Relaxed surfaces of PTe31GaCd15Zn16 (Cm)

Miller indices refer to the conventional cell with roughly a = 17.6 Å, b = 17.6 Å, c = 12.5 Å, beta = 90.0°. A slab's termination, or an adsorbate's site, needn't be the most stable one. Unless it was free, the lattice is the bulk crystal's, which may come from another functional.

A (111) slab (30 Cd, 2 Ga, 2 P, 62 Te and 32 Zn atoms), relaxed in r2SCAN with the first 64 atoms held:
128
Lattice="12.5639 0 0 0.0149 17.8329 0 0 0 30.2721" pbc="T T F"
Cd 1.362 7.763 11.529
Zn 1.558 3.302 11.748
Te 9.459 5.42 11.65
Te 3.078 5.478 11.68
Te 9.546 9.996 11.711
Zn 7.887 12.163 11.733
Te 3.113 14.294 11.693
Te 9.433 14.311 11.691
Zn 7.865 3.286 11.771
Cd 7.86 7.705 11.767
Zn 1.564 12.118 11.783
Cd 1.564 16.645 11.798
Cd 7.858 16.647 11.786
Te 3.121 1.143 11.877
Te 9.431 1.133 11.902
Te 3.115 9.988 11.876
Te 6.288 3.192 13.933
Te 12.563 3.211 13.917
Te 6.31 12.11 13.899
Te 12.567 12.118 13.927
Zn 4.687 1.05 14.032
Zn 11.025 1.054 14.043
Cd 4.688 5.527 13.992
Cd 10.991 5.541 13.991
Zn 11.044 9.948 13.977
Zn 4.708 9.975 14.008
Cd 4.682 14.44 14.05
Cd 10.995 14.451 14.025
Te 0.045 7.827 14.059
Te 6.3 7.844 14.098
Te 6.31 16.759 14.132
Te 0.02 16.755 14.15
Te 9.451 9.912 16.122
Te 3.101 0.945 16.173
Cd 1.576 3.282 16.237
Zn 1.571 7.768 16.24
Zn 7.865 7.78 16.249
Te 3.143 9.915 16.162
Cd 7.871 12.242 16.249
Te 9.528 0.987 16.305
Cd 7.869 3.301 16.261
Te 3.134 5.617 16.35
Te 9.43 5.628 16.326
Cd 1.579 12.25 16.272
Zn 7.888 16.669 16.285
Te 3.07 14.627 16.367
Te 9.465 14.56 16.369
Zn 1.345 16.752 16.499
Te 6.29 7.698 18.393
Te 12.557 7.664 18.392
Te 6.283 16.613 18.395
P 12.481 16.755 18.394
Ga 11.151 0.864 18.466
Cd 4.681 1.1 18.48
Zn 10.98 5.498 18.469
Zn 4.71 5.559 18.493
Cd 4.718 10.027 18.487
Cd 11.024 10.062 18.476
Zn 4.678 14.479 18.476
Zn 11.137 14.802 18.47
Te 12.49 3.226 18.553
Te 6.278 3.41 18.567
Te 6.289 12.353 18.572
Te 12.539 12.449 18.569
Te 3.111 0.903 7.032
Te 3.007 9.736 7.042
Te 9.435 0.909 7.051
Te 9.708 5.599 7.189
Te 3.33 14.484 7.226
Te 9.664 14.5 7.175
Te 3.158 5.717 7.283
Te 9.668 9.805 7.347
Cd 1.974 3.29 7.834
Cd 1.979 12.155 7.807
Cd 8.317 3.31 7.861
Cd 8.36 12.198 7.925
Zn 1.985 16.592 7.912
Zn 8.299 16.593 7.902
Zn 8.346 7.621 7.974
Zn 1.646 7.745 8.064
Cd 4.596 1.044 9.425
Cd 10.911 1.073 9.448
Cd 4.533 9.912 9.397
Zn 4.592 5.502 9.469
Zn 11.079 5.782 9.466
Te 6.234 7.634 9.458
P 12.416 7.737 9.523
Ga 11.152 9.703 9.535
Zn 10.923 14.337 9.476
Zn 4.66 14.38 9.497
Te 6.242 16.54 9.482
Te 12.504 16.511 9.504
Te 6.215 12.21 9.649
Te 6.214 3.365 9.659
Te 12.476 3.438 9.669
Te 12.459 12.082 9.666
Te 9.52 1.152 20.579
Te 3.067 5.464 20.591
Te 9.401 5.5 20.594
Te 9.438 14.432 20.551
Te 3.047 14.486 20.577
Cd 1.256 16.752 20.58
Zn 7.877 3.333 20.693
Te 3.091 1.136 20.793
Zn 1.536 3.279 20.782
Cd 7.758 7.816 20.842
Te 3.089 10.13 20.775
Te 9.404 10.125 20.779
Zn 1.521 12.311 20.756
Zn 7.842 12.302 20.762
Cd 7.79 16.698 20.815
Cd 1.463 7.804 20.851
Zn 5.169 1.138 22.338
Zn 11.476 1.134 22.329
Cd 5.181 5.515 22.39
Zn 5.146 10.089 22.354
Zn 11.444 10.093 22.384
Cd 5.125 14.513 22.398
Cd 11.44 14.477 22.445
Cd 11.446 5.566 22.454
Te 6.599 3.204 22.983
Te 6.504 12.192 23.027
Te 0.225 3.237 23.065
Te 0.256 12.169 23.07
Te 6.268 7.919 23.227
Te 0.082 16.843 23.182
Te 6.357 16.852 23.225
Te 0.015 7.941 23.266

A (11-1) slab (30 Cd, 2 Ga, 2 P, 62 Te and 32 Zn atoms), relaxed in r2SCAN with the first 64 atoms held:
128
Lattice="12.5639 0 0 0.0291 17.8639 0 0 0 30.3057" pbc="T T F"
Cd 1.571 1.203 11.849
Cd 7.865 1.191 11.847
Te 6.317 3.538 11.756
Te 0.027 3.556 11.761
Zn 1.352 5.904 11.784
P 12.488 7.799 11.798
Cd 1.391 9.866 11.812
Te 0.074 12.397 11.771
Te 6.329 12.435 11.754
Zn 1.6 14.576 11.85
Zn 7.894 14.586 11.838
Zn 7.895 5.69 11.866
Te 6.29 7.799 11.94
Cd 7.89 10.103 11.873
Te 6.319 16.729 11.939
Te 12.586 16.728 11.973
Zn 11.144 7.858 13.752
Te 3.077 5.753 13.908
Te 9.472 5.755 13.975
Te 9.459 14.643 13.991
Te 3.163 14.667 14.002
Cd 4.69 3.434 14.074
Cd 11.002 3.409 14.064
Zn 4.685 7.861 14.076
Te 3.107 9.996 14.099
Cd 4.717 12.309 14.071
Cd 11.02 12.308 14.057
Zn 4.739 16.81 14.078
Zn 11.01 16.785 14.139
Te 3.12 1.076 14.2
Te 9.44 1.074 14.182
Te 9.488 9.966 14.157
Te 12.546 7.935 16.106
Te 6.296 7.937 16.202
Te 6.308 16.865 16.228
Zn 7.894 1.097 16.331
Cd 1.586 5.637 16.285
Cd 7.878 5.614 16.292
Zn 1.587 10.045 16.276
Zn 7.894 10.068 16.291
Cd 1.605 14.533 16.335
Cd 7.898 14.558 16.317
Zn 1.571 1.147 16.376
Te 0.01 3.291 16.395
Te 6.317 3.262 16.403
Te 0.029 12.213 16.386
Te 6.318 12.228 16.405
Te 12.519 16.849 16.412
Te 3.151 10.155 18.435
Te 9.46 10.179 18.446
Te 9.553 1.055 18.497
Te 3.122 1.22 18.507
Zn 4.715 3.353 18.538
Cd 4.725 7.832 18.527
Cd 11.031 7.821 18.492
Zn 4.716 12.308 18.548
Zn 11.054 12.319 18.543
Cd 4.71 16.756 18.537
Zn 11.051 3.321 18.566
Te 3.15 5.505 18.618
Te 9.458 5.465 18.621
Te 9.557 14.58 18.631
Te 3.13 14.448 18.672
Ga 11.18 16.74 18.774
Te 6.344 8.037 7.069
Te 6.333 16.973 7.084
Te 12.583 16.958 7.099
Te 12.331 3.325 7.233
Te 12.352 12.258 7.25
Te 6.112 3.384 7.305
Te 6.182 12.208 7.327
Te 12.368 8.007 7.494
Zn 1.147 1.245 7.949
Cd 7.508 5.69 7.901
Cd 1.171 14.573 7.886
Cd 7.47 14.59 7.893
Zn 7.442 1.26 7.962
Cd 1.139 5.591 7.96
Zn 7.551 10.109 8.005
Zn 1.128 10.21 8.064
Te 3.192 1.306 9.54
Cd 4.847 7.909 9.465
Cd 4.855 16.843 9.486
Cd 11.129 16.833 9.513
Te 9.489 1.321 9.551
Zn 4.762 3.482 9.574
Zn 11.103 3.465 9.566
Te 9.61 10.087 9.631
Te 3.192 10.21 9.595
Zn 11.133 12.348 9.587
Zn 4.789 12.356 9.565
Te 3.229 14.522 9.724
Te 9.528 14.488 9.734
Te 3.188 5.628 9.771
Te 9.58 5.707 9.759
Ga 11.194 7.88 9.861
Te 6.364 3.383 20.647
Te 6.377 12.401 20.645
Te 0.078 3.39 20.666
Te 0.059 12.385 20.651
P 12.529 16.652 20.65
Cd 1.417 0.86 20.842
Zn 7.917 5.549 20.834
Zn 1.623 5.558 20.834
Te 0.054 7.728 20.81
Te 6.358 7.726 20.815
Zn 1.358 14.74 20.751
Cd 1.68 10.064 20.893
Cd 7.978 10.061 20.905
Zn 7.949 14.561 20.873
Te 6.319 16.673 20.858
Cd 8 1.072 20.967
Zn 10.8 16.683 22.201
Cd 4.222 3.311 22.421
Zn 4.306 7.779 22.403
Zn 10.573 7.759 22.416
Cd 4.216 12.383 22.405
Zn 4.21 16.708 22.385
Cd 10.576 3.349 22.507
Cd 10.561 12.294 22.495
Te 2.772 14.659 23.008
Te 2.95 5.682 23.095
Te 9.21 5.671 23.119
Te 9.331 14.688 23.086
Te 2.995 0.973 23.208
Te 9.576 0.898 23.274
Te 9.438 9.907 23.308
Te 3.187 9.951 23.263

A (100) slab (30 Cd, 2 Ga, 2 P, 62 Te and 32 Zn atoms), relaxed in r2SCAN with the first 64 atoms held:
128
Lattice="12.6773 0 0 0 17.7631 0 0 0 30.0387" pbc="T T F"
Zn 9.708 6.921 11.639
P 11.043 8.882 11.576
Zn 9.708 10.842 11.639
Te 4.604 0 11.716
Te 10.941 0 11.729
Zn 3.154 2.232 11.716
Zn 9.488 2.248 11.715
Te 4.58 4.478 11.709
Te 10.919 4.497 11.717
Zn 3.097 6.7 11.744
Te 4.605 8.882 11.714
Zn 3.097 11.063 11.744
Te 4.58 13.285 11.709
Te 10.919 13.266 11.717
Zn 3.154 15.531 11.716
Zn 9.488 15.515 11.715
Cd 12.505 8.882 13.647
Cd 6.324 0 13.938
Te 1.684 2.229 13.935
Cd 6.348 4.48 13.926
Cd 12.657 4.463 13.913
Te 8.11 6.692 13.854
Cd 6.353 8.882 13.937
Te 8.11 11.071 13.854
Cd 6.348 13.283 13.926
Cd 12.657 13.3 13.913
Te 1.684 15.534 13.935
Cd 12.661 0 13.959
Te 8.054 2.218 13.962
Te 1.653 6.71 13.951
Te 1.653 11.053 13.951
Te 8.054 15.545 13.962
Zn 9.493 6.69 16.121
Te 10.992 8.882 16.077
Zn 9.493 11.073 16.121
Te 4.602 0 16.17
Zn 3.104 2.183 16.169
Zn 9.51 2.23 16.201
Te 4.59 4.413 16.165
Te 10.954 4.453 16.15
Zn 3.15 6.663 16.151
Te 4.621 8.882 16.153
Zn 3.15 11.1 16.151
Te 4.59 13.35 16.165
Te 10.954 13.31 16.15
Zn 9.51 15.533 16.201
Zn 3.104 15.58 16.169
Te 11.053 0 16.308
Cd 12.658 8.882 18.349
Cd 6.348 0 18.374
Te 1.554 2.077 18.412
Te 8.075 2.206 18.411
Cd 6.343 4.426 18.38
Cd 12.642 4.436 18.391
Te 1.704 6.643 18.385
Te 8.055 6.657 18.369
Cd 6.342 8.882 18.376
Te 1.704 11.121 18.385
Te 8.055 11.106 18.369
Cd 6.343 13.337 18.38
Cd 12.642 13.327 18.391
Te 8.075 15.557 18.411
Te 1.554 15.686 18.412
Ga 12.491 0 18.601
Te 4.651 0 7.013
Te 11.013 0 7.014
Te 11.019 4.435 6.975
Te 4.587 8.882 7.015
Te 11.019 13.328 6.975
Te 4.573 4.502 7.072
Te 4.573 13.262 7.072
Te 11.254 8.882 7.349
Zn 3.533 2.221 7.818
Zn 9.887 2.222 7.798
Zn 3.533 15.542 7.818
Zn 9.887 15.541 7.798
Zn 9.945 6.626 7.875
Zn 3.433 6.717 7.858
Zn 3.433 11.046 7.858
Zn 9.945 11.137 7.875
Cd 6.205 8.882 9.337
Cd 6.217 0 9.362
Cd 12.55 0 9.378
Cd 12.497 4.436 9.379
Cd 6.219 4.48 9.375
Cd 6.219 13.283 9.375
Cd 12.497 13.327 9.379
Te 7.959 2.236 9.535
Te 7.959 15.527 9.535
Te 1.608 2.241 9.554
Te 7.993 6.689 9.554
Te 1.475 6.77 9.609
Te 1.475 10.993 9.609
Te 7.993 11.074 9.554
Te 1.608 15.522 9.554
Ga 12.453 8.882 9.716
P 11.05 0 20.426
Te 4.598 0 20.602
Zn 9.716 1.958 20.59
Te 4.569 4.385 20.594
Te 10.938 4.395 20.607
Te 4.585 8.882 20.585
Te 10.931 8.882 20.58
Te 4.569 13.378 20.594
Te 10.938 13.368 20.607
Zn 9.716 15.805 20.59
Zn 3.05 2.17 20.732
Zn 3.114 6.641 20.69
Zn 9.46 6.632 20.673
Zn 3.114 11.122 20.69
Zn 9.46 11.131 20.673
Zn 3.05 15.593 20.732
Cd 0.226 0 22.103
Cd 6.823 0 22.235
Cd 6.845 4.348 22.188
Cd 6.845 13.415 22.188
Cd 0.439 4.432 22.294
Cd 0.436 8.882 22.27
Cd 6.767 8.882 22.269
Cd 0.439 13.331 22.294
Te 8.369 2.167 22.873
Te 8.369 15.596 22.873
Te 1.768 2.138 23
Te 8.185 6.632 22.961
Te 1.882 6.659 23.002
Te 1.882 11.104 23.002
Te 8.185 11.131 22.961
Te 1.768 15.625 23

A (010) slab (30 Cd, 2 Ga, 2 P, 62 Te and 32 Zn atoms), relaxed in r2SCAN with the first 64 atoms held:
128
Lattice="12.6773 0 0 -0.0437 17.773 0 0 0 30.0064" pbc="T T F"
Cd 6.342 2.222 11.687
Cd 12.658 2.249 11.687
Te 4.621 4.444 11.687
Te 10.992 4.521 11.687
Cd 6.353 6.66 11.687
Cd 12.505 6.95 11.687
Te 4.605 8.883 11.687
P 11.043 9.021 11.687
Ga 12.469 10.883 11.687
Cd 6.326 11.11 11.687
Te 11.031 13.175 11.687
Te 4.58 13.314 11.687
Cd -0.038 15.525 11.687
Cd 6.303 15.546 11.687
Te 4.582 17.767 11.687
Te 10.919 17.755 11.687
Zn 9.708 8.959 13.648
Te 1.532 11.071 13.764
Te 1.704 2.212 13.926
Te 8.055 2.229 13.912
Zn 3.15 4.446 13.906
Zn 9.493 4.476 13.879
Te 1.653 6.647 13.859
Te 8.11 6.744 13.876
Zn 3.097 8.853 13.869
Te 8.053 11.073 13.893
Zn 3.082 13.315 13.87
Zn 9.488 13.283 13.917
Te 1.662 15.549 13.916
Te 8.032 15.522 13.905
Zn 3.132 17.768 13.919
Zn 9.466 17.769 13.935
Cd 6.343 2.217 16.143
Cd 12.642 2.206 16.132
Te 10.954 4.447 16.116
Cd 6.348 6.671 16.089
Cd 12.657 6.684 16.106
Te 4.58 8.888 16.091
Te 10.919 8.88 16.072
Cd 6.321 11.103 16.113
Cd 12.62 11.092 16.124
Te 4.568 13.319 16.101
Te 10.932 13.334 16.14
Te 4.602 0.001 16.165
Te 4.59 4.433 16.155
Cd 6.326 15.557 16.167
Cd 12.635 15.571 16.15
Te 10.897 17.766 16.184
Zn 9.51 4.396 18.339
Te 1.684 6.663 18.34
Zn 3.154 8.882 18.337
Zn 9.488 8.882 18.321
Te 1.682 11.098 18.33
Te 8.033 11.115 18.344
Zn 3.128 13.332 18.35
Te 8.075 2.186 18.363
Zn 3.104 4.428 18.386
Te 8.054 6.635 18.351
Zn 9.471 13.363 18.377
Te 1.631 15.533 18.397
Te 8.088 15.63 18.38
Zn 3.076 17.74 18.387
Te 1.554 2.185 18.492
Zn 9.73 0.072 18.608
Te 10.763 13.335 7.042
Te 10.783 0.009 7.059
Te 10.77 4.448 7.063
Te 4.5 4.491 7.117
Te 4.381 8.892 7.139
Te 4.447 17.755 7.088
Te 10.736 8.873 7.171
Te 4.35 13.27 7.157
Cd 5.912 2.232 7.792
Cd 12.231 2.237 7.771
Cd 12.239 6.658 7.773
Cd 5.877 11.083 7.841
Cd 12.178 11.107 7.775
Cd 5.833 15.497 7.833
Cd 12.194 15.566 7.756
Cd 5.935 6.726 7.869
Zn 3.23 0.004 9.388
Zn 9.564 0 9.383
Zn 3.212 4.453 9.401
Zn 9.568 4.483 9.408
Zn 3.145 8.848 9.446
Zn 9.542 13.28 9.372
Te 1.732 2.219 9.461
Te 8.093 2.233 9.475
Te 1.677 6.642 9.524
Te 8.149 6.748 9.517
Te 8.083 11.073 9.483
Zn 3.113 13.305 9.467
Te 8.062 15.516 9.475
Te 1.68 15.555 9.458
Te 1.55 11.068 9.646
Zn 9.8 8.951 9.659
Te 4.677 0.002 20.545
P 11.121 0.104 20.489
Te 11.101 4.323 20.491
Te 4.656 4.405 20.546
Te 4.674 8.878 20.514
Te 11.023 8.871 20.488
Te 4.666 13.355 20.522
Te 11.04 13.4 20.506
Ga 12.476 2.002 20.564
Cd 6.472 2.204 20.723
Cd 0.099 6.65 20.695
Cd 6.415 6.642 20.692
Cd 0.059 11.14 20.682
Cd 6.413 11.125 20.699
Cd 6.451 15.575 20.716
Cd 12.57 15.82 20.7
Zn 9.417 0.081 22.06
Zn 2.617 4.439 22.149
Zn 9.132 4.395 22.236
Zn 2.733 8.883 22.241
Zn 9.092 8.905 22.229
Zn 2.691 13.346 22.217
Zn 9.103 13.369 22.233
Zn 2.609 17.71 22.159
Te 1.338 2.181 22.726
Te 8.098 2.161 23.02
Te 8.035 6.637 23.003
Te 1.612 11.102 23.032
Te 7.991 11.131 23.034
Te 1.524 15.536 23.028
Te 8.134 15.675 22.966
Te 1.609 6.656 23.066
